Relaxed structures: amorphous SiO2/HfO2 with an oxide layer of 50% Ho and 50% In

Each slab has the added oxide between SiO2 below and HfO2 above. Learned potentials melted, quenched and relaxed it. DFT then relaxed only its middle, for up to 12 steps.

A slab (Hf24Ho4In4O108Si24), relaxed in r2SCAN:
164
Lattice="10.5 0 0 0 10.5 0 0 0 29" pbc="T T F"
O 3.533 9.895 5.136
O 1.272 0.677 5.225
O 3.287 2.171 5.192
O 3.229 7.18 5.486
O 9.991 2.781 5.579
Si 2.821 0.724 5.739
O 2.45 4.68 5.703
O 9.232 0.253 5.928
O 5.011 3.895 5.88
Si 0.002 1.269 5.986
O 7.404 2.807 6.036
Si 3.462 3.5 6.099
Si 3.416 8.642 6.167
Si 2.376 6.126 6.397
Si 8.826 3.444 6.507
O 8.62 5.064 6.606
O 0.836 6.633 6.559
Si 6.089 3.212 6.883
O 1.993 8.897 6.963
O 4.726 8.61 7.1
O 7.237 9.408 7.054
Si 8.752 9.887 7.228
O 3.221 0.674 7.346
O 6.768 6.92 7.3
O 9.786 8.64 7.4
O 0.48 1.343 7.546
Si 0.744 7.982 7.489
O 5.498 1.942 7.706
O 3.233 3.182 7.698
Si 7.53 5.58 7.722
Si 6.188 8.374 7.718
O 6.457 4.384 7.935
O 3.021 6.167 7.912
O 9.069 2.975 8.049
Si 3.953 1.817 8.247
O 8.807 0.345 8.547
Si 9.789 1.639 8.606
O 1.141 7.552 9.033
O 8.203 5.963 9.155
Si 2.476 6.653 9.35
O 6.04 8.569 9.328
O 3.927 1.383 9.758
O 3.707 7.467 9.972
O 10.202 1.899 10.152
O 2.16 5.379 10.276
Si 5.16 7.866 10.508
Si 7.695 6.035 10.691
O 6.099 6.537 10.873
Si 4.05 1.865 11.284
O 7.728 4.539 11.306
O 3.101 3.147 11.406
O 8.596 7.083 11.502
O 5.624 2.146 11.65
Si 2.626 4.685 11.679
O 4.854 8.845 11.762
Ho 9.661 3.178 11.869
O 2.136 9.052 12.095
O 9.34 9.514 12.103
In 0.627 10.384 12.083
O 3.51 0.69 12.204
O 3.89 5.402 12.344
O 1.24 4.64 12.538
In 5.787 4.689 12.472
Si 3.608 9.577 12.576
Si 8.906 8.102 12.727
O 0.489 1.716 12.897
O 8.055 2.268 12.93
Si 6.503 1.9 13.059
O 6.321 0.385 13.636
O 7.492 8.434 13.597
O 9.981 7.477 13.74
O 6.98 5.589 13.797
O 5.859 3.084 13.967
In 0.494 5.803 14.121
O 3.87 9.564 14.139
O 9.865 4.065 14.294
Si 7.161 9.776 14.484
In 0.646 2.414 14.813
O 8.557 10.399 15.025
Ho 7.742 3.902 15.109
O 4.029 6.852 15.181
Ho 6.118 7 15.166
O 6.381 9.193 15.794
O 1.578 6.081 15.863
Ho 3.719 0.091 15.97
O 2.154 1.705 15.976
O 7.123 1.905 16.135
Si 2.81 7.166 16.123
Si 8.47 0.979 16.231
O 9.691 1.976 16.168
O 7.068 5.506 16.297
O 2.379 8.751 16.316
O 8.189 0.239 17.696
O 3.048 6.817 17.735
O 5.487 0.335 17.783
O 0.309 3.781 17.804
O 5.595 7.312 17.778
O 0.346 0.216 17.908
O 2.775 3.766 17.941
O 5.539 3.792 17.936
O 2.852 0.25 17.987
O 8.042 3.75 17.974
O 0.459 7.306 18.012
O 8.082 7.39 17.996
Hf 1.504 2.049 18.103
Hf 6.72 9 18.142
Hf 6.651 2.148 18.233
Hf 1.445 5.431 18.198
Hf 6.787 5.534 18.253
Hf 1.431 9.088 18.253
Hf 4.103 3.796 19.425
Hf 9.42 3.754 19.415
Hf 4.19 7.231 19.41
Hf 9.445 7.278 19.448
Hf 4.189 0.295 19.473
Hf 9.42 0.275 19.456
O 0.018 2.023 19.608
O 5.274 9.018 19.6
O 5.235 2.029 19.714
O 0.015 5.483 19.66
O 5.26 5.556 19.692
O 7.958 1.934 19.838
O 2.703 2.006 19.839
O 2.737 8.902 19.807
O 10.486 9.052 19.77
O 7.926 9.185 19.829
O 2.705 5.542 19.872
O 8.028 5.538 19.896
O 3.862 0.274 21.537
O 3.862 3.771 21.538
O 3.863 7.273 21.534
O 9.113 0.264 21.551
O 9.115 3.766 21.554
O 9.115 7.268 21.554
O 1.335 0.268 21.732
O 6.587 0.277 21.744
O 1.337 3.771 21.735
O 6.589 3.774 21.742
O 1.334 7.271 21.731
O 6.591 7.276 21.743
Hf 2.454 2.02 22.018
Hf 7.705 2.024 22.038
Hf 2.453 5.523 22.018
Hf 7.706 5.524 22.038
Hf 2.453 9.021 22.016
Hf 7.705 9.026 22.037
Hf 5.114 0.276 23.126
Hf 10.373 0.266 23.131
Hf 5.115 3.775 23.125
Hf 10.374 3.767 23.133
Hf 5.115 7.275 23.122
Hf 10.373 7.268 23.133
O 3.824 2.027 23.494
O 9.082 2.018 23.507
O 3.822 5.528 23.492
O 9.078 5.516 23.511
O 3.822 9.025 23.49
O 9.078 9.024 23.51
O 1.024 2.017 23.55
O 6.265 2.027 23.56
O 1.021 5.522 23.55
O 6.262 5.525 23.555
O 1.022 9.015 23.55
O 6.262 9.027 23.556

A slab (Hf24Ho4In4O108Si24), relaxed in r2SCAN:
164
Lattice="10.5 0 0 0 10.5 0 0 0 29" pbc="T T F"
O 6.418 1.572 5.295
O 6.151 4.342 5.321
O 4.098 6.416 5.297
O 1.29 6.825 5.341
O 9.166 7.465 5.441
O 8.534 3.008 5.468
O 7.341 9.453 5.602
O 0.769 2.7 5.867
Si 6.956 3.012 5.865
O 10.021 4.987 5.93
Si 5.498 5.743 5.929
O 6.619 6.899 5.873
O 4.811 10.078 5.861
Si 2.75 7.057 6.036
Si 6.309 0.128 6.055
Si 10.364 6.546 6.071
Si 7.791 7.989 6.155
O 2.642 0.963 6.325
Si 9.867 3.431 6.276
O 2.774 8.665 6.266
Si 3.431 10.082 6.689
Si 2.055 2.389 6.824
O 3.116 3.634 6.844
O 5.06 5.32 7.435
O 2.64 6.227 7.429
O 6.863 2.955 7.498
O 6.517 0.387 7.64
O 10.346 6.828 7.682
Si 3.524 4.917 7.788
O 8.091 8.083 7.763
O 9.66 3.035 7.851
O 3.594 10.123 8.296
O 1.585 2.335 8.382
Si 6.589 1.735 8.525
Si 9.029 7.041 8.602
O 8.13 5.674 8.776
Si 0.111 2.419 9.003
O 5.096 1.676 9.232
O 3.422 4.65 9.366
O 10.089 0.913 9.451
Si 4.313 0.263 9.6
O 7.643 1.664 9.728
O 9.553 7.665 9.999
O 5.94 4.985 10.08
Si 7.414 5.574 10.283
O 5.352 9.738 10.258
Si 8.794 0.79 10.425
O 0.103 3.316 10.364
O 3.058 0.496 10.584
Si 4.397 5.054 10.593
O 7.232 7.241 10.876
O 8.271 9.822 10.856
O 4.153 6.519 11.19
Si 8.598 8.224 11.182
O 8.191 4.775 11.399
In 5.279 8.145 11.46
O 4.169 3.847 11.682
O 9.183 1.653 11.783
Si 0.067 2.625 11.834
Si 2.235 0.432 11.955
O 1.403 1.816 12.042
O 1.3 9.712 12.277
O 6.156 2.166 12.644
O 9.126 8.149 12.661
Si 5 3.283 12.922
O 3.372 0.549 13.139
Ho 7.973 3.527 13.1
O 1.826 6.664 13.054
O 10.224 3.483 13.16
O 5.556 9.17 13.237
O 5.944 4.547 13.437
In 6.806 0.268 13.52
Ho 0.556 8.26 13.625
O 4.075 2.853 14.162
O 4.472 6.621 14.191
Si 2.79 6.578 14.306
Si 3.262 1.484 14.443
O 7.127 6.645 14.384
O 8.197 1.45 14.488
Si 5.822 5.758 14.573
O 1.761 1.794 14.904
In 10.133 2.643 15.103
O 2.438 5.223 15.127
O 2.607 8.027 15.074
O 8.383 3.99 15.283
Ho 4.63 8.852 15.31
O 6.948 9.788 15.482
O 3.999 0.58 15.598
O 10.11 8.126 15.668
In 7.993 7.825 15.832
O 5.678 4.974 15.976
O 10.013 0.868 16.264
O 6.244 2.043 16.535
Hf 8.046 0.669 16.578
O 5.854 7.625 16.651
Hf 7.126 3.821 16.778
Ho 1.538 0.986 16.929
O 0.541 3.244 16.936
Hf 2.019 4.632 16.9
O 3.427 2.5 17.498
O 8.828 6.618 17.459
Hf 4.886 0.921 17.631
O 1.063 6.216 17.568
O 8.801 9.402 17.581
O 4.081 9.583 17.628
O 8.463 2.518 17.718
Hf 0.045 7.976 17.686
O 3.585 5.798 17.787
O 1.403 9.532 17.803
Hf 5.397 6.651 18.231
O 6.677 0.22 18.344
O 6.743 5.107 18.444
O 1.25 1.609 19.033
Hf 9.945 2.577 19.025
O 1.576 4.238 19.14
Hf 2.86 9.321 19.238
Hf 8.311 6.127 19.3
O 6.844 7.694 19.319
Hf 2.922 2.754 19.441
Hf 2.445 6.062 19.449
Hf 7.939 9.524 19.371
O 1.52 7.81 19.546
O 3.979 0.839 19.621
O 4.085 7.657 19.675
O 9.402 7.886 19.729
O 9.24 0.784 19.799
O 9.381 4.393 19.784
O 4.047 4.381 19.911
O 2.89 2.572 21.464
O 8.139 2.572 21.466
O 2.89 6.074 21.464
O 8.139 6.073 21.466
O 2.89 9.572 21.463
O 8.14 9.571 21.465
O 0.167 2.57 21.666
O 5.419 2.571 21.662
O 0.168 6.069 21.664
O 5.419 6.071 21.661
O 0.168 9.57 21.663
O 5.418 9.572 21.66
Hf 4.307 0.823 21.948
Hf 4.306 4.322 21.947
Hf 4.306 7.821 21.946
Hf 9.557 0.818 21.951
Hf 9.555 4.319 21.952
Hf 9.555 7.819 21.951
Hf 1.644 9.568 23.05
Hf 1.643 2.569 23.051
Hf 6.892 2.57 23.051
Hf 1.643 6.068 23.051
Hf 6.892 6.07 23.051
Hf 6.891 9.571 23.05
O 2.94 0.821 23.42
O 8.189 0.82 23.424
O 2.938 4.321 23.419
O 8.188 4.322 23.425
O 2.939 7.822 23.422
O 8.189 7.821 23.425
O 0.498 0.818 23.476
O 5.747 0.822 23.473
O 0.498 4.319 23.479
O 5.747 4.322 23.474
O 0.499 7.819 23.476
O 5.748 7.822 23.473

A slab (Hf24Ho4In4O108Si24), relaxed in r2SCAN:
164
Lattice="10.5 0 0 0 10.5 0 0 0 29" pbc="T T F"
O 2.559 4.74 5.31
O 4.433 6.752 5.323
O 5.259 4.156 5.379
O 10.474 4.151 5.647
Si 4.066 5.213 5.757
O 2.59 8.597 5.756
O 5.133 9.379 5.819
O 5.955 1.586 5.864
O 10.284 9.016 6.034
O 7.864 3.404 6.057
Si 6.244 3.152 6.244
Si 4.122 8.143 6.162
Si 1.242 4.993 6.261
O 0.971 6.608 6.293
O 7.634 10.082 6.321
Si 6.064 0.06 6.478
Si 1.165 8.214 6.464
Si 9.262 3.897 6.721
Si 8.955 9.348 6.96
O 3.843 5.244 7.356
O 9.126 5.378 7.363
O 8.441 7.936 7.534
O 5.896 3.523 7.79
O 1.379 4.453 7.813
O 4.256 7.725 7.761
O 9.848 2.943 7.936
O 5.434 0.229 7.978
O 1.408 8.662 7.997
O 6.817 6.023 8.137
Si 8.358 6.497 8.214
O 9.446 10.3 8.174
Si 3.867 6.323 8.55
Si 0.545 3.571 8.91
Si 6.134 4.733 8.851
O 7.313 1.298 9.271
Si 5.678 1.01 9.362
O 2.632 6.761 9.445
Si 8.52 0.169 9.513
O 1.673 2.531 9.46
O 4.804 5.446 9.536
Si 1.69 8.098 9.514
O 4.481 2.127 9.565
O 8.742 6.444 9.788
O 10.455 4.575 10.03
O 6.891 4.335 10.205
O 7.726 9.393 10.152
Si 3.042 2.403 10.339
O 0.454 7.42 10.3
O 2.258 9.28 10.432
O 9.631 0.622 10.546
Si 10.101 6.1 10.634
O 5.396 10.485 10.601
O 5.767 7.79 10.853
Si 6.389 9.22 11.091
O 3.227 3.73 11.236
O 2.906 1.163 11.364
Ho 5.712 5.851 11.58
Ho 8.484 3.705 11.762
Si 2.316 10.164 11.809
Si 10.059 0.89 12.106
O 7.028 2.014 12.057
O 10.221 2.464 12.127
O 9.915 5.732 12.18
O 0.827 10.417 12.389
O 6.45 9.643 12.649
Ho 4.888 0.83 12.858
Si 3.345 3.977 12.871
O 7.205 5.05 12.852
O 4.04 5.477 12.905
O 3.408 9.754 12.876
O 8.845 0.396 13.138
Si 7.693 1.555 13.454
O 4.42 2.923 13.475
O 1.925 3.898 13.633
O 7.455 7.332 13.923
O 8.405 2.853 14.066
In 0.365 5.605 14.195
Si 7.441 5.776 14.308
O 2.019 6.852 14.408
O 6.502 1.088 14.455
In 7.378 9.25 14.498
O 8.84 5.209 14.932
In 4.115 6.249 14.886
O 6.091 5.442 15.194
O 0.052 1.634 15.411
O 3.652 1.257 15.528
In 1.966 2.658 15.49
Ho 5.307 2.911 15.732
O 3.587 8.118 15.683
Hf 9.198 3.168 15.938
O 0.496 4.26 15.903
O 3.561 4.438 15.895
Si 1.79 7.683 15.876
O 8.652 10.014 15.901
O 0.168 7.106 15.99
O 6.005 9.487 16.117
O 1.525 9.305 16.234
O 7.271 3.597 16.54
Hf 4.085 9.904 16.511
Hf 0.004 0.061 16.768
O 2.166 6.635 17.171
O 5.702 1.215 17.41
O 8.844 1.549 17.441
O 1.566 1.388 17.471
Hf 7.381 10.411 17.523
Hf 0.16 5.731 17.552
O 5.352 6.436 17.593
O 8.583 6.495 17.557
Hf 7 5.186 17.826
O 4.901 3.776 17.944
Hf 3.504 5.284 17.904
O 9.483 4.033 17.981
O 9.497 9.468 18.243
O 4.193 9.197 18.322
O 1.839 4.229 18.374
O 6.987 8.854 18.722
Hf 5.517 2.277 19.111
Hf 1.834 2.383 19.129
Hf 8.778 7.784 19.133
Hf 8.784 2.58 19.221
Hf 5.258 7.754 19.166
O 7.073 3.686 19.258
O 10.45 6.578 19.383
O 7.24 1.102 19.491
O 3.637 1.633 19.55
O 0.061 1.672 19.65
O 3.753 6.368 19.573
O 7.063 6.467 19.585
O 1.855 4.675 21.174
O 5.357 4.676 21.175
O 8.858 4.675 21.173
O 1.857 9.924 21.176
O 5.355 9.925 21.176
O 8.859 9.925 21.177
O 1.857 1.95 21.368
O 5.357 1.951 21.37
O 8.854 1.951 21.368
O 1.856 7.202 21.366
O 5.357 7.202 21.369
O 8.856 7.201 21.368
Hf 0.105 0.836 21.658
Hf 3.606 0.835 21.659
Hf 7.105 0.836 21.659
Hf 0.105 6.086 21.657
Hf 3.606 6.087 21.657
Hf 7.106 6.087 21.657
Hf 1.857 3.421 22.757
Hf 5.357 3.422 22.758
Hf 8.856 3.422 22.758
Hf 1.857 8.671 22.759
Hf 5.357 8.672 22.759
Hf 8.858 8.671 22.759
O 0.105 4.716 23.131
O 3.605 4.716 23.131
O 7.108 4.715 23.131
O 0.107 9.966 23.133
O 3.606 9.966 23.134
O 7.106 9.964 23.133
O 0.106 2.275 23.181
O 3.606 2.275 23.184
O 7.106 2.274 23.186
O 0.107 7.524 23.182
O 3.605 7.524 23.183
O 7.107 7.523 23.185

A slab (Hf24Ho4In4O108Si24), relaxed in r2SCAN:
164
Lattice="10.5 0 0 0 10.5 0 0 0 29" pbc="T T F"
O 8.712 0.802 5.217
O 0.924 1.578 5.332
O 3.571 0.845 5.384
O 3.072 6.178 5.373
O 9.361 3.34 5.459
O 2.744 3.464 5.473
O 6.132 10.405 5.615
O 8.337 8.736 5.658
Si 9.87 1.815 5.796
O 0.664 5.128 5.78
O 4.128 8.732 5.843
Si 2.43 1.911 5.901
O 8.807 6.131 5.868
Si 2.249 4.91 6.021
Si 7.721 10.218 5.96
Si 4.583 10.281 6.142
Si 9.651 4.77 6.202
Si 3.612 7.319 6.429
Si 8.448 7.494 6.699
O 4.711 6.505 7.307
O 9.931 1.533 7.4
O 7.008 7.413 7.392
O 2.352 7.602 7.439
O 2.51 1.845 7.528
O 2.392 4.998 7.646
O 7.852 10.403 7.573
O 4.439 0.126 7.745
O 9.295 4.494 7.775
O 9.434 7.773 7.977
O 7.606 2.42 8.069
O 6.715 4.896 8.157
Si 6.062 6.389 8.167
Si 8.604 1.15 8.254
Si 3.667 1.329 8.546
Si 7.96 3.932 8.528
Si 2.115 6.365 8.477
O 4.771 2.489 8.923
O 0.715 6.638 9.236
Si 9.907 7.536 9.465
O 5.821 6.943 9.654
O 3.069 0.584 9.832
O 9.064 0.774 9.776
O 2.943 5.893 9.797
O 8.534 3.783 10.049
O 10.179 8.94 10.188
O 8.806 6.782 10.359
Si 4.651 3.201 10.467
O 5.448 4.608 10.647
O 0.666 4.266 10.732
Si 2.143 4.949 10.917
Si 9.884 10.371 10.859
O 3.127 3.632 10.988
Si 5.569 6.168 11.05
O 2.595 8.731 11.093
Si 2.498 10.367 11.141
O 0.917 0.386 11.206
Si 9.658 3.865 11.243
O 5.295 2.07 11.372
Si 8.453 6.44 11.919
O 4.429 6.935 11.878
O 6.836 6.374 12.032
O 2.01 6.108 12.081
Si 2.93 7.48 12.141
O 9.684 2.534 12.18
O 9.08 5.01 12.212
O 9.258 10.339 12.356
O 3.028 0.525 12.514
O 8.915 7.529 12.996
In 4.872 1.415 13.197
In 7.76 9.121 13.349
O 6.78 0.408 13.52
Ho 0.85 1.013 13.492
In 8.107 2.114 13.57
O 2.869 8.175 13.57
O 6.303 3.062 13.936
O 1.845 2.495 14.613
O 9.922 4.993 14.628
O 9.682 1.828 14.931
O 6.511 8.536 14.921
Si 2.205 8.62 14.998
O 1.867 10.235 14.975
O 0.777 7.893 15.075
O 4.582 1.265 15.253
Hf 0.414 3.582 15.533
O 4.86 4.958 15.675
Hf 5.811 3.124 15.881
Ho 6.438 6.542 15.935
Hf 10.239 6.473 15.925
In 6.08 10.32 15.887
O 1.754 5.073 16.046
O 3.296 8.197 16.105
O 7.137 1.571 16.277
Ho 2.652 1.284 16.436
O 8.484 7.346 16.499
O 7.301 4.344 16.579
O 9.861 4.702 17.133
Hf 3.364 5.075 17.131
O 0.701 2.309 17.198
Ho 9.117 1.205 17.293
O 4.228 2.973 17.315
O 5.291 6.75 17.689
O 5.257 9.71 17.681
Si 8.418 4.386 17.814
O 0.178 7.082 17.829
O 10.378 9.935 17.819
O 2.589 10.18 17.844
Hf 3.614 8.447 18.131
O 7.823 10.176 18.125
O 2.791 6.562 18.296
Hf 9.064 8.42 18.27
O 8.789 2.97 18.494
O 2.378 4.084 18.694
O 7.779 5.508 18.777
Hf 0.581 3.056 19.17
O 2.237 1.68 19.409
Hf 3.916 2.864 19.416
O 7.397 8.118 19.427
Hf 6.277 9.933 19.394
Hf 1.213 10.26 19.358
Hf 6.181 6.45 19.471
Hf 1.147 6.7 19.505
O 2.195 8.496 19.656
O 5.134 1.234 19.787
O 10.294 1.262 19.825
O 4.962 4.729 19.787
O 4.961 8.32 19.837
O 0.122 4.902 19.89
O 10.231 8.291 19.921
O 3.403 3.045 21.494
O 8.658 3.064 21.493
O 3.409 6.535 21.5
O 8.661 6.563 21.492
O 3.402 10.058 21.503
O 8.655 10.052 21.501
O 0.68 3.057 21.695
O 5.932 3.054 21.681
O 0.688 6.557 21.692
O 5.934 6.551 21.683
O 0.681 10.054 21.708
O 5.927 10.056 21.697
Hf 4.811 1.306 21.984
Hf 10.069 1.307 21.986
Hf 4.812 4.801 21.978
Hf 10.068 4.809 21.979
Hf 4.819 8.3 21.981
Hf 10.068 8.304 21.991
Hf 2.152 3.053 23.082
Hf 7.396 3.059 23.074
Hf 2.151 6.548 23.085
Hf 7.402 6.554 23.074
Hf 2.153 10.052 23.091
Hf 7.399 10.056 23.082
O 8.688 1.313 23.448
O 8.688 4.813 23.445
O 3.443 8.296 23.448
O 1.001 1.307 23.516
O 3.442 1.306 23.46
O 6.249 1.312 23.507
O 0.998 4.807 23.512
O 3.442 4.792 23.454
O 6.247 4.805 23.503
O 1.003 8.299 23.521
O 6.253 8.302 23.505
O 8.691 8.305 23.457

A slab (Hf24Ho4In4O108Si24), relaxed in r2SCAN:
164
Lattice="10.5 0 0 0 10.5 0 0 0 29" pbc="T T F"
O 4.519 5.859 5.135
O 4.384 8.617 5.237
O 6.736 7.377 5.274
O 4.951 3.143 5.47
O 8.844 5.83 5.612
O 5.227 0.574 5.671
Si 5.155 7.275 5.658
O 8.979 3.137 5.811
O 2.621 10.382 5.924
O 0.638 4.596 6.069
Si 4.517 4.554 6.126
Si 4.161 9.939 6.143
Si 8.043 7.101 6.209
O 8.569 0.456 6.317
Si 9.541 4.578 6.328
O 9.036 8.365 6.271
O 1.422 2.11 6.379
Si 5.426 1.963 6.487
Si 8.461 1.982 6.833
O 3.075 4.313 6.819
Si 1.624 3.633 6.933
Si 1.598 0.597 6.959
O 6.899 2.22 7.052
Si 9.264 9.726 7.107
O 5.689 4.797 7.233
O 0.322 10.137 7.152
O 5.017 7.252 7.284
O 7.51 6.721 7.706
O 4.508 1.939 7.84
O 4.37 9.854 7.783
O 9.303 4.631 7.961
Si 6.006 6.187 8.005
O 9.339 2.092 8.214
O 2.257 0.732 8.438
O 1.1 3.578 8.486
Si 3.866 0.668 8.624
O 8.564 9.489 8.575
Si 10.008 3.449 8.846
O 5.875 6.133 9.62
Si 8.516 9.109 10.14
O 4.096 0.855 10.195
O 9.958 3.349 10.452
O 7.891 7.647 10.475
O 10.062 9.237 10.6
In 7.054 3.18 10.717
O 7.523 10.191 10.838
Si 6.944 6.393 10.87
O 1.95 2.377 11.115
O 7.788 5.046 11.081
Si 2.934 1.085 11.338
O 1.973 10.285 11.337
Si 0.4 2.593 11.597
O 10.244 1.113 11.743
Si 0.386 10.109 11.678
O 5.395 9.094 12.051
O 5.725 3.357 12.335
O 6.136 6.608 12.31
Si 6.804 9.937 12.292
O 3.819 1.342 12.657
O 6.417 0.924 12.823
O 0.257 3.426 12.95
O 3.64 7.117 12.949
Si 5.135 7.775 12.972
Si 5.223 1.983 13.101
O 0.248 9.34 13.057
O 7.775 9.188 13.285
O 1.742 5.331 13.84
Si 3.036 6.229 14.201
Si 1.134 3.849 14.301
Ho 6.223 4.544 14.335
O 2.369 2.866 14.533
O 5.521 8.14 14.513
O 5.271 2.51 14.615
Si 0.73 9.643 14.569
O 2.352 9.842 14.603
O 4.281 5.353 14.814
O 0.255 0.612 15.086
O 7.648 5.972 15.225
Ho 7.722 8.214 15.196
O 2.699 7.283 15.414
O 10.481 8.423 15.38
O 0.08 3.71 15.556
In 2.385 1.219 15.736
O 7.614 3.228 15.664
In 3.926 8.955 15.925
Ho 9.334 1.841 16.103
O 4.316 0.457 16.193
In 6.112 1.481 16.241
O 7.668 0.029 16.27
O 1.685 5.468 16.585
Hf 0.97 7.404 16.84
Hf 8.061 4.944 16.898
Ho 3.905 5.667 17.063
O 5.97 4.641 17.21
O 2.082 9.291 17.218
O 9.81 5.986 17.349
O 4.941 7.596 17.255
O 7.489 7.93 17.378
O 1.729 2.29 17.453
Hf 0.762 4.187 17.743
O 9.292 3.379 17.864
O 9.545 0.759 17.954
O 9.899 8.369 18.148
O 6.104 2.185 18.195
Hf 8.207 9.721 18.246
O 2.526 7.133 18.263
O 6.11 9.701 18.65
O 2.665 4.302 18.711
O 7.615 5.683 18.93
Hf 5.922 7.644 19.032
Hf 6.031 4.13 19.203
Hf 2.429 9.363 19.191
O 3.833 0.472 19.328
O 4.736 5.776 19.34
Hf 2.48 2.042 19.39
Hf 9.392 6.829 19.375
Hf 9.337 1.99 19.508
O 0.545 5.56 19.508
O 1.295 0.439 19.553
Hf 5.802 0.917 19.692
O 7.872 0.533 19.825
Hf 2.501 6.006 19.826
O 7.863 8.202 19.942
O 0.657 2.96 19.954
O 4.484 2.951 20.045
O 4.184 8.341 20.005
O 7.693 3.182 20.06
O 0.959 8.151 20.06
O 2.536 1.776 21.648
O 6.029 1.774 21.649
O 9.523 1.774 21.65
O 2.533 7.032 21.623
O 6.026 7.027 21.627
O 9.525 7.029 21.624
O 2.533 4.303 21.833
O 6.028 4.3 21.843
O 9.529 4.3 21.838
O 2.535 9.559 21.821
O 6.038 9.557 21.824
O 9.533 9.557 21.822
Hf 0.781 3.188 22.13
Hf 4.28 3.185 22.135
Hf 7.778 3.186 22.136
Hf 0.784 8.443 22.101
Hf 4.285 8.44 22.103
Hf 7.783 8.439 22.105
Hf 2.536 0.518 23.225
Hf 6.035 0.518 23.228
Hf 9.533 0.518 23.227
Hf 2.532 5.781 23.212
Hf 6.029 5.781 23.219
Hf 9.53 5.78 23.214
O 0.782 1.814 23.6
O 4.282 1.812 23.609
O 7.778 1.815 23.611
O 0.783 4.633 23.648
O 0.78 7.072 23.573
O 4.278 7.072 23.58
O 7.778 7.073 23.582
O 0.785 9.87 23.639
O 4.286 9.868 23.639
O 7.787 9.869 23.645
O 4.277 4.63 23.655
O 7.781 4.633 23.654

A slab (Hf24Ho4In4O108Si24), relaxed in r2SCAN:
164
Lattice="10.5 0 0 0 10.5 0 0 0 29" pbc="T T F"
O 7.79 6.24 5.201
O 10.41 6.859 5.191
O 4.939 6.402 5.253
O 6.233 4.165 5.426
O 9.533 4.225 5.531
O 2.525 7.428 5.576
O 0.733 9.463 5.562
O 2.498 0.951 5.741
O 10.414 1.648 5.847
O 7.831 2.153 5.823
Si 6.339 5.727 5.756
Si 9.263 5.832 5.783
Si 0.988 7.881 5.911
O 5.089 1.95 5.985
Si 1.001 0.464 6.189
Si 6.422 2.822 6.293
Si 9.294 2.764 6.257
Si 3.802 6.824 6.368
Si 3.625 1.691 6.652
O 2.949 3.075 7.139
O 4.55 7.909 7.333
O 3.467 5.588 7.401
O 6.349 5.993 7.363
O 9.305 6.053 7.408
O 0.857 7.606 7.514
O 0.977 0.293 7.795
O 1.061 4.887 7.75
O 7.126 8.416 7.838
O 3.947 0.714 7.886
O 9.174 3.035 7.88
O 6.599 3.22 7.88
Si 2.572 4.368 8.013
Si 0.24 6.236 8.143
Si 5.906 7.375 8.068
O 9.079 9.995 8.526
O 6.504 0.295 8.631
Si 7.905 3.385 8.857
Si 7.565 9.588 8.857
Si 4.993 0.709 9.14
Si 0.114 10.255 9.102
O 7.825 4.915 9.466
O 5.819 6.823 9.584
O 2.573 4.428 9.656
O 0.258 6.041 9.753
O 0.927 9.042 9.828
O 5.021 2.153 9.886
O 8.032 2.421 10.118
O 4.435 10.127 10.197
O 10.405 0.786 10.355
Si 6.698 5.682 10.351
O 7.428 9.062 10.373
Si 1.673 5.546 10.504
O 2.504 6.945 10.553
O 5.722 4.537 10.914
Si 1.564 8.205 11.094
Si 5.215 3.024 11.248
O 7.393 6.666 11.527
Si 8.038 2.764 11.708
O 5.211 8.22 11.742
Si 6.842 8.265 11.674
Si 4.259 9.529 11.696
O 1.179 4.875 11.903
O 2.649 9.183 11.919
Si 10.304 0.82 11.98
O 0.47 7.535 12.007
O 6.481 2.341 12.109
O 8.567 4.168 12.145
O 3.949 3.08 12.151
O 8.851 1.514 12.398
O 1.117 1.544 12.54
Ho 9.522 6.098 12.641
In 2.104 3.309 12.823
O 10.239 9.941 12.799
O 4.606 0.034 12.908
O 7.389 8.999 12.95
Ho 6.892 0.517 13.676
Ho 2.571 0.181 14.101
O 9.735 7.926 14.409
Si 9.821 9.547 14.357
O 2.66 2.351 14.56
O 9.779 5.263 14.573
O 7.038 2.295 14.917
O 8.58 10.396 14.924
O 0.647 10.029 15.258
O 2.256 7.091 15.451
Hf 0.332 6.709 15.642
O 3.802 10.394 15.747
Ho 8.849 3.493 15.816
O 0.233 2.28 15.947
In 5.491 3.122 15.948
O 3.811 4.308 15.965
Hf 2.03 3.2 16.31
O 6.938 4.562 16.454
O 0.963 4.903 16.453
In 3.571 6.225 16.772
Hf 0.109 0.542 17.093
O 2.198 1.484 17.418
O 5.402 1.622 17.449
O 8.742 1.73 17.356
O 10.068 7.01 17.452
Hf 3.76 0.025 17.653
O 9.211 9.606 17.736
In 7.389 0.179 17.829
O 5.639 9.53 17.833
O 5.262 6.697 17.93
O 1.955 9.539 17.875
O 9.148 4.319 17.965
Hf 6.762 5.211 18.293
O 2.183 3.85 18.351
O 2.322 6.511 18.398
Hf 0.547 5.309 18.484
O 5.093 4.132 18.715
O 0.145 1.401 19.04
O 7.51 6.88 19.122
Hf 9.22 8.1 19.214
Hf 8.992 2.725 19.267
Hf 5.767 8.161 19.289
Hf 1.881 2.276 19.436
Hf 5.546 2.378 19.408
Hf 1.901 8.193 19.372
O 7.33 1.471 19.508
O 3.748 1.416 19.554
O 3.841 8.942 19.736
O 0.228 6.763 19.826
O 7.406 9.256 19.835
O 0.269 3.831 19.933
O 7.351 3.985 19.861
O 0.268 9.29 19.925
O 2.066 2.811 21.495
O 5.564 2.81 21.494
O 9.065 2.811 21.496
O 2.063 8.061 21.496
O 5.566 8.061 21.498
O 9.065 8.061 21.498
O 2.066 0.086 21.691
O 5.568 0.085 21.69
O 9.065 0.085 21.695
O 2.069 5.336 21.688
O 5.565 5.336 21.691
O 9.066 5.334 21.694
Hf 0.317 4.222 21.979
Hf 3.816 4.222 21.98
Hf 7.314 4.222 21.979
Hf 0.316 9.471 21.982
Hf 3.816 9.473 21.98
Hf 7.316 9.472 21.984
Hf 2.067 1.558 23.078
Hf 5.567 1.557 23.078
Hf 9.066 1.557 23.079
Hf 2.067 6.806 23.078
Hf 5.565 6.807 23.08
Hf 9.067 6.806 23.08
O 0.317 2.848 23.449
O 3.812 8.1 23.45
O 0.317 0.409 23.505
O 3.817 0.41 23.504
O 7.315 0.409 23.509
O 3.816 2.85 23.451
O 7.312 2.849 23.45
O 0.319 5.657 23.504
O 3.817 5.659 23.507
O 7.314 5.66 23.504
O 0.316 8.097 23.453
O 7.315 8.099 23.455
